Relaxed point defects in Hf2ON2 (P1)

Each is one defect in a periodic cell, named by the atoms that it adds and removes. Nearby atoms may have rearranged, and its site needn't be the most stable one. Unless it was free, the lattice is the bulk crystal's, which may come from another functional.

One interstitial F atom (FHf64N64O32, charge -1), relaxed in r2SCAN:
161
Lattice="11.5707 -8.2058 -0.002 11.5831 4.0744 -7.1282 11.5758 4.1282 7.1274" pbc="T T T"
Hf 20.178 -1.685 -6.86
Hf 14.403 2.45 -6.779
Hf 16.919 0.243 -6.536
N 19.415 -2.905 -5.337
Hf 11.138 1.283 -5.287
O 10.585 3.459 -5.317
Hf 19.776 1.253 -5.242
N 16.416 -1.251 -5.087
O 20.925 -0.581 -5.115
Hf 19.971 -5.015 -4.983
Hf 14.356 -0.877 -5.008
Hf 23.033 -0.871 -5.03
Hf 17.058 3.206 -5.002
Hf 14.458 5.082 -4.86
Hf 17.36 -3.145 -4.834
N 17.67 1.24 -4.8
N 14.987 2.96 -4.807
Hf 20.261 -2.076 -3.553
Hf 11.583 -2.134 -3.527
F 19.27 -0.107 -3.468
N 11.988 1.905 -3.462
N 20.719 1.994 -3.5
Hf 17.376 6.081 -3.521
N 13.734 -2.168 -3.369
N 22.404 -2.159 -3.384
N 14.89 0.4 -3.446
N 23.559 0.396 -3.444
Hf 16.989 -0.155 -3.27
Hf 8.246 -0.137 -3.268
Hf 25.611 -0.134 -3.267
Hf 14.013 -4.274 -3.232
Hf 22.686 -4.257 -3.233
O 16.116 -3.866 -3.163
Hf 19.817 3.948 -3.228
O 13.256 4.384 -3.162
N 20.511 -4.178 -3.115
N 17.618 4.036 -3.116
Hf 16.897 -5.952 -3.023
O 18.141 -2.161 -3.011
O 26.865 -1.949 -3.043
Hf 14.018 2.254 -3.031
Hf 22.706 2.267 -3.03
Hf 22.769 -0.753 -1.776
Hf 14.101 -0.746 -1.793
N 9.192 1.07 -1.782
N 26.562 1.07 -1.781
O 11.821 -0.984 -1.733
O 29.186 -0.979 -1.73
N 17.796 1.109 -1.741
O 18.152 -4.875 -1.564
O 20.575 -1.077 -1.64
Hf 19.962 1.154 -1.593
O 23.953 3.347 -1.567
O 15.263 3.355 -1.57
Hf 14.219 -6.988 -1.483
Hf 11.329 1.222 -1.48
Hf 28.699 1.226 -1.467
Hf 17.093 -2.921 -1.356
Hf 25.78 -2.908 -1.364
N 7.413 -1.079 -1.403
N 16.11 -1.082 -1.418
N 24.783 -1.079 -1.4
Hf 22.893 5.296 -1.365
Hf 11.614 -5.12 -1.254
Hf 20.287 -5.115 -1.262
N 13.771 -4.943 -1.262
Hf 8.414 -2.903 -1.346
Hf 17.395 3.1 -1.254
N 19.559 3.232 -1.273
N 10.881 3.267 -1.26
N 4.816 1.222 -1.162
N 13.503 1.224 -1.164
N 22.154 1.218 -1.18
Hf 26.084 3.084 -1.248
Hf 8.682 -0.012 0.01
Hf 17.357 0.005 0.012
Hf 26.053 -0.004 0.002
N 7.436 -4.005 0.139
N 16.126 -4.023 0.144
O 5.006 -1.674 0.1
O 13.724 -1.69 0.126
N 13.241 4.2 0.126
N 21.924 4.193 0.119
O 19.513 6.507 0.126
N 9.439 -2.045 0.236
N 18.12 -2.042 0.23
N 26.818 -2.041 0.218
O 22.431 -1.709 0.155
N 23.925 6.162 0.219
Hf 17.254 -5.774 0.276
Hf 11.499 -1.636 0.347
Hf 14.366 2.433 0.274
Hf 23.035 2.42 0.261
O 10.688 -6.323 0.434
N 20.515 -3.754 0.383
N 11.848 -3.742 0.365
Hf 20.184 -1.647 0.354
Hf 28.877 -1.627 0.35
N 2.047 0.423 0.445
N 10.729 0.419 0.448
N 19.411 0.419 0.418
N 17.632 4.465 0.386
N 26.305 4.456 0.388
N 28.094 0.417 0.452
O 7.773 1.896 0.476
O 16.44 1.911 0.498
O 25.131 1.895 0.464
Hf 14.037 -3.854 0.587
Hf 22.714 -3.855 0.587
Hf 19.824 4.338 0.576
Hf 16.918 -2.792 1.848
Hf 25.598 -2.791 1.84
O 7.666 -0.62 1.809
O 16.363 -0.613 1.819
O 25.048 -0.621 1.813
N 4.918 1.229 1.796
N 13.618 1.202 1.789
N 22.297 1.196 1.786
N 13.515 -5.315 2.023
N 10.605 2.879 2.029
N 19.285 2.88 2.023
Hf 20.124 -4.956 2.107
Hf 14.17 -0.893 2.133
Hf 22.849 -0.901 2.138
Hf 17.234 3.252 2.105
O 17.896 -4.65 2.169
Hf 20.243 0.993 2.246
O 23.681 3.545 2.166
O 14.995 3.552 2.169
N 12.106 -1.124 2.32
N 20.783 -1.123 2.33
N 29.477 -1.126 2.329
Hf 11.566 0.999 2.265
N 14.87 -2.894 2.389
N 23.556 -2.908 2.39
N 20.666 5.302 2.379
Hf 14.477 1.997 3.6
N 20.653 -3.673 3.679
N 17.768 -2.17 3.67
N 26.448 -2.186 3.664
N 17.767 4.528 3.68
N 7.944 1.972 3.765
N 16.625 1.962 3.758
Hf 22.71 -4.216 3.857
Hf 16.907 -0.135 3.902
N 14.717 -0.056 4.018
N 23.4 -0.056 4.015
O 10.378 0.333 3.968
O 19.041 0.302 3.958
Hf 19.791 -1.815 4.103
O 12.4 2.183 4.076
O 21.074 2.179 4.076
Hf 19.869 -4.819 5.342
N 23.666 -3.012 5.332
Hf 16.976 3.381 5.337
O 14.705 3.15 5.386
O 21.05 -0.719 5.56
N 10.309 3.049 5.722
N 16.657 -0.806 5.867
N 19.284 -2.85 5.961
Hf 11.582 4.126 7.119

One interstitial F atom (FHf64N64O32, charge +1), loosely relaxed in r2SCAN:
161
Lattice="11.5707 -8.2058 -0.002 11.5831 4.0744 -7.1282 11.5758 4.1282 7.1274" pbc="T T T"
Hf 23.031 -4.028 -7.09
Hf 20.043 -1.69 -6.878
Hf 14.477 2.325 -6.807
Hf 16.953 0.22 -6.544
N 24.23 -2.538 -5.603
N 19.374 -2.921 -5.333
Hf 11.136 1.34 -5.273
Hf 19.825 1.295 -5.287
O 10.531 3.48 -5.287
N 16.386 -1.237 -5.108
Hf 22.953 -0.999 -5.057
Hf 19.952 -5.004 -4.985
Hf 14.336 -0.883 -5.008
O 20.768 -0.586 -4.966
Hf 17.095 3.19 -4.994
Hf 17.332 -3.123 -4.879
N 14.971 2.952 -4.826
N 17.777 1.174 -4.742
Hf 14.5 5.043 -4.688
Hf 11.571 -2.114 -3.531
Hf 20.236 -2.118 -3.511
N 14.869 0.403 -3.45
N 23.563 0.374 -3.467
N 11.989 1.929 -3.455
N 20.684 1.919 -3.465
Hf 17.413 6.069 -3.536
N 13.731 -2.15 -3.379
Hf 14.013 -4.224 -3.272
N 22.361 -2.145 -3.311
Hf 8.262 -0.119 -3.277
Hf 16.93 -0.125 -3.266
Hf 25.585 -0.126 -3.261
Hf 22.698 -4.223 -3.232
O 16.154 -3.815 -3.181
Hf 19.833 3.944 -3.22
N 20.503 -4.171 -3.11
O 26.853 -1.992 -3.073
O 18.168 -1.929 -3.053
N 17.637 4.012 -3.11
O 13.288 4.354 -3.058
Hf 16.967 -5.918 -3.044
Hf 14.008 2.247 -3.005
Hf 22.709 2.251 -3.033
Hf 5.43 -0.737 -1.807
Hf 14.083 -0.733 -1.787
Hf 22.766 -0.735 -1.786
N 9.204 1.089 -1.784
N 17.882 1.078 -1.782
N 26.524 1.06 -1.814
Hf 14.309 -6.92 -1.656
O 11.82 -0.973 -1.732
O 20.484 -0.955 -1.718
O 29.173 -0.985 -1.747
O 18.178 -4.831 -1.586
O 23.964 3.387 -1.565
Hf 11.326 1.239 -1.472
Hf 20.021 1.226 -1.474
Hf 28.683 1.213 -1.511
O 15.287 3.345 -1.549
Hf 8.424 -2.894 -1.38
Hf 17.105 -2.896 -1.375
N 7.43 -1.055 -1.417
N 16.092 -1.07 -1.405
N 24.781 -1.093 -1.403
Hf 22.933 5.364 -1.355
Hf 11.596 -5.116 -1.257
Hf 20.298 -5.101 -1.25
N 13.79 -4.932 -1.317
Hf 25.783 -2.919 -1.329
Hf 26.079 3.069 -1.277
N 10.887 3.29 -1.255
N 19.584 3.277 -1.251
N 13.504 1.23 -1.156
N 22.198 1.247 -1.164
N 4.868 1.254 -1.212
Hf 17.412 3.092 -1.249
Hf 8.687 0.01 -0.004
Hf 17.365 0.002 0
Hf 26.038 -0.005 -0.005
N 7.423 -3.952 0.104
N 16.139 -4.005 0.098
O 5.064 -1.711 0.117
O 13.71 -1.694 0.115
O 22.403 -1.689 0.133
N 21.973 4.273 0.121
O 19.511 6.524 0.12
N 9.447 -2.033 0.214
N 18.129 -2.033 0.215
N 26.816 -2.03 0.232
N 13.248 4.199 0.153
N 23.966 6.371 0.241
O 10.413 -6.283 0.32
Hf 17.269 -5.776 0.273
N 11.835 -3.777 0.349
Hf 11.493 -1.639 0.344
Hf 20.185 -1.621 0.344
Hf 28.874 -1.626 0.335
F 2.833 0.444 0.302
Hf 14.377 2.428 0.287
Hf 23.058 2.468 0.269
N 20.522 -3.733 0.39
N 28.079 0.429 0.426
N 26.301 4.45 0.363
N 17.637 4.472 0.377
Hf 14.041 -3.813 0.493
N 10.733 0.428 0.453
N 19.406 0.431 0.451
O 7.786 1.915 0.466
O 16.462 1.903 0.478
O 25.136 1.91 0.46
Hf 22.711 -3.842 0.591
Hf 19.838 4.374 0.578
Hf 16.911 -2.796 1.824
Hf 25.604 -2.793 1.827
O 7.683 -0.611 1.812
O 16.34 -0.636 1.803
O 25.05 -0.606 1.807
N 4.993 1.194 1.8
N 13.62 1.192 1.793
N 22.305 1.222 1.781
N 13.551 -5.417 1.873
N 10.618 2.9 2.047
N 19.305 2.901 2.012
Hf 20.134 -4.936 2.109
Hf 14.16 -0.902 2.135
Hf 22.846 -0.872 2.128
Hf 17.254 3.259 2.098
O 17.899 -4.642 2.156
O 15.003 3.555 2.172
O 23.686 3.578 2.163
N 14.834 -2.96 2.345
N 12.096 -1.128 2.318
N 20.787 -1.112 2.316
N 29.462 -1.115 2.299
Hf 11.566 1.003 2.27
Hf 20.246 1.013 2.259
N 23.56 -2.88 2.411
N 20.678 5.321 2.381
N 17.756 -2.164 3.644
N 26.496 -2.151 3.625
Hf 14.492 1.997 3.598
N 20.671 -3.66 3.69
N 16.633 1.965 3.749
N 17.786 4.538 3.662
N 7.957 1.973 3.762
Hf 22.728 -4.189 3.863
Hf 16.908 -0.139 3.885
O 19.028 0.316 3.937
N 14.721 -0.064 4.005
N 23.403 -0.039 4.009
O 10.38 0.332 3.989
Hf 19.788 -1.797 4.078
O 12.401 2.209 4.082
O 21.077 2.196 4.065
Hf 19.857 -4.804 5.338
N 23.757 -3.042 5.437
O 14.725 3.137 5.388
O 21.019 -0.694 5.498
N 10.304 3.111 5.768
N 19.234 -2.846 5.931
N 16.65 -0.82 5.861

One interstitial F atom (FHf64N64O32, charge +2, atomic moments summing to 0.7 μB), loosely relaxed in r2SCAN:
161
Lattice="11.5707 -8.2058 -0.002 11.5831 4.0744 -7.1282 11.5758 4.1282 7.1274" pbc="T T T"
Hf 20.071 -1.697 -6.877
Hf 14.469 2.327 -6.805
Hf 16.957 0.216 -6.537
N 24.286 -2.389 -5.371
N 19.388 -2.919 -5.326
Hf 11.138 1.325 -5.265
Hf 19.817 1.307 -5.285
O 10.547 3.482 -5.282
N 16.389 -1.238 -5.103
Hf 19.953 -5.01 -4.977
Hf 14.337 -0.888 -4.998
Hf 22.882 -0.869 -5.04
O 20.778 -0.572 -4.961
Hf 17.11 3.176 -4.991
Hf 17.339 -3.122 -4.869
N 14.981 2.953 -4.824
N 17.779 1.17 -4.736
Hf 14.565 5.018 -4.659
Hf 11.572 -2.118 -3.52
Hf 20.241 -2.133 -3.501
N 23.572 0.382 -3.457
N 20.686 1.913 -3.462
Hf 17.423 6.065 -3.531
N 13.733 -2.154 -3.368
N 14.871 0.402 -3.444
N 11.99 1.925 -3.449
Hf 14.014 -4.228 -3.254
N 22.372 -2.143 -3.325
Hf 8.262 -0.122 -3.269
Hf 16.933 -0.129 -3.255
Hf 22.699 -4.233 -3.214
O 16.156 -3.817 -3.173
Hf 25.611 -0.104 -3.229
Hf 19.83 3.937 -3.213
N 20.506 -4.175 -3.1
O 26.864 -1.994 -3.056
N 17.636 4.006 -3.105
O 13.293 4.346 -3.055
Hf 16.963 -5.92 -3.034
O 18.172 -1.934 -3.048
Hf 14.008 2.241 -2.993
Hf 22.705 2.256 -3.025
Hf 5.43 -0.739 -1.795
Hf 14.088 -0.733 -1.783
Hf 22.771 -0.745 -1.771
N 9.205 1.085 -1.778
N 17.885 1.076 -1.776
N 26.534 1.065 -1.799
Hf 14.306 -6.933 -1.652
O 11.824 -0.973 -1.723
O 20.494 -0.964 -1.713
O 29.178 -0.986 -1.744
O 18.171 -4.843 -1.575
O 23.966 3.38 -1.561
Hf 11.328 1.234 -1.469
Hf 20.022 1.22 -1.466
Hf 28.693 1.22 -1.494
O 15.288 3.347 -1.542
Hf 8.424 -2.898 -1.375
Hf 17.107 -2.894 -1.369
N 7.43 -1.061 -1.406
N 16.095 -1.07 -1.398
N 24.79 -1.088 -1.398
Hf 22.935 5.306 -1.363
Hf 11.595 -5.126 -1.252
N 13.782 -4.942 -1.291
Hf 25.784 -2.922 -1.316
Hf 26.085 3.076 -1.262
Hf 20.296 -5.108 -1.242
N 4.841 1.247 -1.188
N 22.203 1.238 -1.161
Hf 17.413 3.089 -1.24
N 10.887 3.285 -1.245
N 19.585 3.273 -1.246
N 13.507 1.23 -1.149
Hf 8.688 0.01 -0.002
Hf 17.368 0.003 0.008
Hf 26.045 -0.009 0.015
Hf 34.495 -0.003 -0.04
N 7.433 -3.966 0.116
N 16.134 -3.997 0.106
O 5.058 -1.712 0.124
O 13.717 -1.702 0.12
O 22.41 -1.694 0.139
N 21.973 4.25 0.13
O 19.513 6.525 0.126
N 9.452 -2.034 0.219
N 18.131 -2.033 0.224
N 26.818 -2.033 0.244
N 13.248 4.199 0.161
N 23.948 6.352 0.222
Hf 17.264 -5.769 0.276
Hf 11.49 -1.622 0.346
Hf 20.186 -1.623 0.35
Hf 28.876 -1.63 0.348
F 2.663 0.483 0.35
Hf 14.381 2.428 0.294
Hf 23.059 2.449 0.283
O 10.47 -6.289 0.351
N 11.839 -3.773 0.362
N 20.522 -3.737 0.393
N 28.084 0.427 0.435
N 17.64 4.47 0.386
N 26.297 4.456 0.374
Hf 14.046 -3.778 0.505
N 10.736 0.427 0.458
N 19.411 0.429 0.456
O 7.783 1.911 0.47
O 16.465 1.904 0.486
O 25.141 1.909 0.468
Hf 22.711 -3.844 0.591
Hf 19.838 4.367 0.585
Hf 16.919 -2.791 1.834
Hf 25.607 -2.794 1.837
O 7.683 -0.617 1.814
O 16.347 -0.63 1.816
O 25.052 -0.608 1.819
N 5.003 1.187 1.803
N 13.625 1.193 1.801
N 22.306 1.214 1.793
N 13.584 -5.404 1.915
N 10.615 2.896 2.048
N 19.304 2.898 2.023
Hf 20.129 -4.94 2.106
Hf 14.167 -0.893 2.149
Hf 22.847 -0.874 2.138
Hf 17.253 3.259 2.109
O 17.896 -4.645 2.159
O 15.003 3.554 2.182
O 23.688 3.57 2.174
N 12.1 -1.126 2.324
N 20.788 -1.117 2.323
N 29.465 -1.117 2.311
Hf 11.571 1.002 2.274
Hf 20.246 1.01 2.267
N 14.842 -2.948 2.356
N 23.56 -2.887 2.421
N 20.684 5.318 2.385
N 26.492 -2.152 3.637
Hf 14.488 2 3.609
N 20.666 -3.67 3.693
N 17.76 -2.165 3.658
N 17.785 4.538 3.678
Hf 22.725 -4.197 3.84
N 7.954 1.963 3.757
N 16.631 1.968 3.764
Hf 16.912 -0.135 3.894
O 19.032 0.313 3.948
N 14.722 -0.061 4.019
N 23.405 -0.045 4.019
O 10.38 0.322 3.994
Hf 19.793 -1.801 4.082
O 12.399 2.201 4.084
O 21.078 2.191 4.075
Hf 19.827 -4.815 5.33
O 14.718 3.144 5.414
N 23.739 -3.059 5.466
O 21.026 -0.705 5.513
N 10.273 3.059 5.745
N 19.246 -2.851 5.942
N 16.651 -0.818 5.871

One interstitial Cu atom (CuHf32N32O16, charge +3), loosely relaxed in r2SCAN:
81
Lattice="5.7817 -4.076 7.1268 5.7941 8.2042 0.0006 -5.789 4.1298 7.1288" pbc="T T T"
Hf 2.428 4.359 0.553
Hf 5.242 5.306 1.82
O 4.691 7.598 1.791
Cu 7.163 7.127 1.914
N 1.918 2.864 1.982
Hf -0.157 3.255 2.094
Hf 2.579 7.308 2.133
Hf 2.932 1.105 2.357
N 3.248 5.289 2.373
N 6.331 6.168 3.49
Hf 2.886 10.203 3.572
N -0.748 1.973 3.746
N 0.396 4.532 3.665
Hf 2.447 4.004 3.862
Hf 5.304 8.108 3.914
O 1.718 0.361 4.002
N 3.135 8.158 4.017
O 3.72 2.215 4.073
Hf -0.452 6.395 4.094
Hf 8.317 6.366 4.205
Hf -0.359 3.389 5.308
Hf 8.273 3.356 5.334
N 3.424 5.182 5.32
O -2.664 3.159 5.372
O 6.032 3.157 5.379
O 0.794 7.455 5.545
O 3.696 -0.705 5.584
N 1.63 3.069 5.721
Hf 5.534 5.31 5.696
Hf -0.266 9.41 5.728
Hf 2.623 1.234 5.769
Hf 2.925 7.18 5.838
N 5.105 7.366 5.84
Hf 5.81 -0.981 5.876
N -1.005 5.341 5.965
N 7.71 5.343 5.96
Hf 2.874 4.129 7.123
Hf 11.396 4.155 7.063
O -0.725 2.396 7.225
O 7.916 2.437 7.249
N -1.234 8.316 7.229
N 1.656 0.134 7.253
Hf -2.817 2.363 7.279
Hf 2.762 -1.633 7.422
N 3.644 2.113 7.37
Hf -0.101 6.538 7.384
N 0.752 10.301 7.417
N 6.035 0.386 7.497
Hf 5.705 2.489 7.473
N 4.947 4.573 7.545
N 3.163 8.568 7.459
O 4.832 -2.161 7.584
O 1.978 6.031 7.587
Hf 5.385 8.439 7.703
N -3.938 4.43 7.773
O 1.856 3.506 8.941
N -0.846 5.324 8.921
N 7.803 5.331 8.913
Hf 2.432 1.339 8.961
N 4.798 7.004 9.148
Hf 2.749 7.37 9.241
O 3.411 -0.522 9.283
Hf -0.287 3.238 9.258
O 0.503 7.675 9.302
N -2.443 2.998 9.386
N 6.268 3.012 9.439
Hf 5.765 5.126 9.398
N 0.377 1.225 9.509
Hf 0.011 6.124 10.732
N 3.266 1.944 10.815
N 3.303 8.654 10.811
N 2.147 6.089 10.864
Hf 2.421 4 11.019
Hf 5.352 8.113 10.963
N 0.234 4.06 11.134
O 4.562 4.43 11.116
O 6.602 6.298 11.207
N 0.501 1.12 12.498
Hf 2.657 1.303 12.698
N 4.499 7.137 12.824
N 2.187 3.312 12.988

One interstitial Cu atom (CuHf32N32O16, charge -1), loosely relaxed in r2SCAN:
81
Lattice="5.7817 -4.076 7.1268 5.7941 8.2042 0.0006 -5.789 4.1298 7.1288" pbc="T T T"
Hf 0.047 0.068 0.014
Cu 1.733 2.117 0.473
Hf 2.537 4.495 0.608
Hf 5.392 5.449 1.843
O 4.839 7.615 1.816
Hf -0.107 3.203 2.01
N 2.077 2.968 2.1
Hf 2.617 7.362 2.141
Hf 3.007 0.958 2.339
N 3.339 5.383 2.402
Hf 2.934 10.212 3.573
N -0.71 1.96 3.717
N 0.407 4.525 3.655
N 6.217 6.045 3.667
Hf 2.456 4.027 3.844
Hf 5.367 8.08 3.886
O 1.695 0.299 3.963
N 3.167 8.166 4.017
O 3.779 2.139 4.108
Hf -0.411 6.386 4.093
Hf 8.245 6.386 4.11
O -2.609 3.119 5.346
Hf -0.342 3.369 5.297
Hf 8.318 3.393 5.332
N 3.414 5.218 5.348
O 6.058 3.147 5.395
O 3.67 -0.716 5.524
Hf 5.539 5.358 5.638
O 0.81 7.482 5.567
N 1.655 3.063 5.698
Hf 2.657 1.23 5.754
Hf -0.23 9.457 5.772
Hf 5.8 -1.046 5.917
N -0.937 5.341 5.945
N 7.688 5.348 5.943
Hf 2.946 7.223 5.872
N 5.104 7.402 5.864
Hf 2.905 4.134 7.123
N 1.649 0.18 7.23
O -0.723 2.426 7.245
N 3.67 2.112 7.332
O 7.956 2.484 7.258
N -1.198 8.368 7.269
Hf 2.698 -1.642 7.388
Hf -0.113 6.568 7.404
N 0.802 10.312 7.354
O 4.608 -2.241 7.497
N 6.025 0.44 7.51
Hf -2.924 2.487 7.486
Hf 5.729 2.516 7.47
N 3.169 8.574 7.513
N -3.577 4.454 7.551
N 4.942 4.563 7.574
O 1.978 6.034 7.597
Hf 5.366 8.49 7.715
Hf 2.465 1.345 8.943
O 1.923 3.506 8.938
N -0.779 5.302 8.934
N 7.798 5.343 8.924
N 4.823 7.006 9.143
Hf 2.776 7.368 9.229
O 3.416 -0.518 9.284
Hf -0.237 3.209 9.278
O 0.543 7.681 9.304
N 6.339 3.013 9.447
Hf 5.76 5.127 9.406
N 0.428 1.21 9.505
N -2.313 2.975 9.476
Hf 0.055 6.099 10.748
N 3.34 1.963 10.768
N 3.293 8.651 10.804
N 2.19 6.072 10.906
Hf 5.357 8.098 11
Hf 2.44 3.967 11.094
O 4.599 4.433 11.095
N 0.291 4.043 11.162
O 6.626 6.31 11.209
N 0.532 1.088 12.399
Hf 2.723 1.181 12.65
N 4.535 7.187 12.854
N 2.248 3.27 13.06

One interstitial Cu atom (CuHf32N32O16, atomic moments summing to 0.7 μB), loosely relaxed in r2SCAN:
81
Lattice="5.7817 -4.076 7.1268 5.7941 8.2042 0.0006 -5.789 4.1298 7.1288" pbc="T T T"
Cu 1.934 2.176 0.368
Hf 2.527 4.539 0.617
Hf 5.388 5.433 1.846
O 4.827 7.604 1.814
N 1.98 2.926 2.088
Hf -0.124 3.286 2.086
Hf 2.617 7.362 2.153
Hf 2.98 0.936 2.362
N 3.332 5.358 2.405
Hf 2.931 10.201 3.582
N -0.712 1.971 3.739
N 0.422 4.54 3.68
N 6.22 6.04 3.67
Hf 2.471 4.005 3.861
Hf 5.362 8.077 3.897
O 1.695 0.293 3.98
N 3.166 8.164 4.022
O 3.753 2.155 4.092
Hf -0.417 6.402 4.099
Hf 8.241 6.377 4.117
Hf -0.347 3.37 5.329
Hf 8.311 3.389 5.328
N 3.42 5.209 5.346
O -2.632 3.118 5.37
O 6.055 3.147 5.392
O 3.697 -0.72 5.542
Hf 5.551 5.358 5.648
O 0.802 7.474 5.561
N 1.653 3.06 5.715
Hf 2.649 1.227 5.761
Hf -0.24 9.429 5.765
Hf 5.811 -1.003 5.864
N -0.976 5.34 5.944
Hf 2.942 7.22 5.878
N 5.103 7.401 5.865
N 7.721 5.352 5.963
Hf 2.907 4.137 7.127
N 1.672 0.139 7.24
O -0.73 2.424 7.249
N 3.675 2.106 7.332
O 7.957 2.497 7.262
N -1.219 8.357 7.262
N 0.794 10.285 7.345
Hf 2.784 -1.639 7.392
Hf -0.127 6.561 7.401
N 6.052 0.423 7.504
Hf -2.938 2.487 7.492
Hf 5.724 2.521 7.469
N 3.167 8.581 7.511
O 4.807 -2.194 7.573
N -3.705 4.458 7.61
N 4.951 4.561 7.574
O 1.973 6.031 7.589
Hf 5.367 8.479 7.711
Hf 2.46 1.346 8.934
O 1.921 3.508 8.942
N -0.811 5.305 8.929
N 7.831 5.344 8.915
N 4.821 7.007 9.142
Hf 2.772 7.368 9.224
O 3.437 -0.512 9.288
Hf -0.249 3.216 9.262
O 0.537 7.677 9.296
N 6.337 3.014 9.45
Hf 5.778 5.134 9.401
N 0.427 1.212 9.508
N -2.319 2.975 9.478
Hf 0.048 6.115 10.734
N 3.338 1.957 10.752
N 3.293 8.647 10.802
N 2.181 6.079 10.892
Hf 5.35 8.105 10.98
Hf 2.448 3.981 11.058
N 0.281 4.057 11.142
O 4.593 4.433 11.083
O 6.624 6.311 11.198
N 0.511 1.106 12.432
Hf 2.7 1.152 12.576
N 4.531 7.171 12.85
N 2.233 3.285 13.017
Hf 5.786 8.25 14.243

One interstitial Cu atom (CuHf32N32O16, charge +2, atomic moments summing to 0.8 μB), loosely relaxed in r2SCAN:
81
Lattice="5.7817 -4.076 7.1268 5.7941 8.2042 0.0006 -5.789 4.1298 7.1288" pbc="T T T"
Hf 2.426 4.355 0.562
Hf 5.244 5.314 1.812
O 4.692 7.595 1.775
Cu 7.157 7.108 1.941
N 1.913 2.874 2
Hf -0.152 3.255 2.096
Hf 2.583 7.309 2.132
Hf 2.925 1.088 2.325
N 3.25 5.292 2.376
N 6.298 6.149 3.528
Hf 2.886 10.202 3.572
N -0.75 1.97 3.747
N 0.391 4.534 3.668
Hf 2.444 4 3.861
Hf 5.309 8.1 3.916
O 1.714 0.36 4.001
N 3.137 8.156 4.016
O 3.72 2.211 4.069
Hf -0.467 6.394 4.096
Hf 8.309 6.367 4.198
Hf -0.365 3.391 5.31
Hf 8.278 3.356 5.334
N 3.42 5.188 5.324
O -2.657 3.156 5.364
O 6.033 3.157 5.376
O 0.791 7.46 5.547
O 3.693 -0.708 5.583
N 1.629 3.07 5.72
Hf 5.537 5.321 5.673
Hf -0.262 9.412 5.75
Hf 2.621 1.234 5.769
Hf 2.926 7.187 5.846
N 5.098 7.373 5.846
Hf 5.809 -0.982 5.874
N -1.002 5.342 5.967
N 7.713 5.342 5.964
Hf 2.884 4.129 7.124
Hf 11.441 4.148 7.063
O -0.727 2.404 7.225
O 7.915 2.433 7.249
N -1.247 8.308 7.233
N 1.657 0.132 7.251
Hf -2.832 2.395 7.295
Hf 2.766 -1.634 7.421
N 3.648 2.112 7.364
Hf -0.105 6.541 7.384
N 0.754 10.29 7.386
N 6.031 0.387 7.5
Hf 5.704 2.497 7.472
N 4.953 4.575 7.541
N 3.163 8.576 7.468
O 4.842 -2.164 7.584
O 1.978 6.032 7.587
N -3.873 4.464 7.696
Hf 5.377 8.444 7.708
O 1.869 3.508 8.944
N -0.843 5.324 8.917
N 7.804 5.329 8.913
Hf 2.433 1.345 8.964
N 4.795 7.003 9.149
Hf 2.751 7.375 9.236
O 3.408 -0.523 9.284
Hf -0.302 3.231 9.26
O 0.502 7.676 9.299
N -2.416 2.996 9.405
N 6.27 3.009 9.44
Hf 5.761 5.121 9.394
N 0.38 1.221 9.505
Hf 0.01 6.122 10.729
N 3.263 1.941 10.82
N 3.295 8.651 10.813
N 2.148 6.087 10.865
Hf 2.423 3.992 11.021
Hf 5.347 8.11 10.969
N 0.233 4.061 11.134
O 4.559 4.424 11.104
O 6.6 6.297 11.205
N 0.491 1.124 12.477
Hf 2.635 1.292 12.739
N 4.502 7.143 12.825
N 2.178 3.311 12.994
